Relaxed surfaces of TiN3Zr2Mo4Cr (P4/mmm)

Miller indices refer to the conventional cell with roughly a = 3.1 Å, c = 14.4 Å. A slab's termination, or an adsorbate's site, needn't be the most stable one. Unless it was free, the lattice is the bulk crystal's, which may come from another functional.

A (001) slab (1 Cr, 4 Mo, 3 N, 1 Ti and 2 Zr atoms), relaxed in PBEsol with the first 4 atoms held:
11
Lattice="3.1217 0 0 0 3.1217 0 0 0 27.3153" pbc="T T F"
Mo 0 0 11.723
Mo 1.561 1.561 13.193
Cr 0 0 14.686
Mo 1.561 1.561 16.179
N 1.561 1.561 7.497
Ti 0 0 7.637
N 0 0 9.569
Zr 1.561 1.561 9.744
Mo 0 0 17.629
Zr 1.561 1.561 19.554
N 0 0 19.829
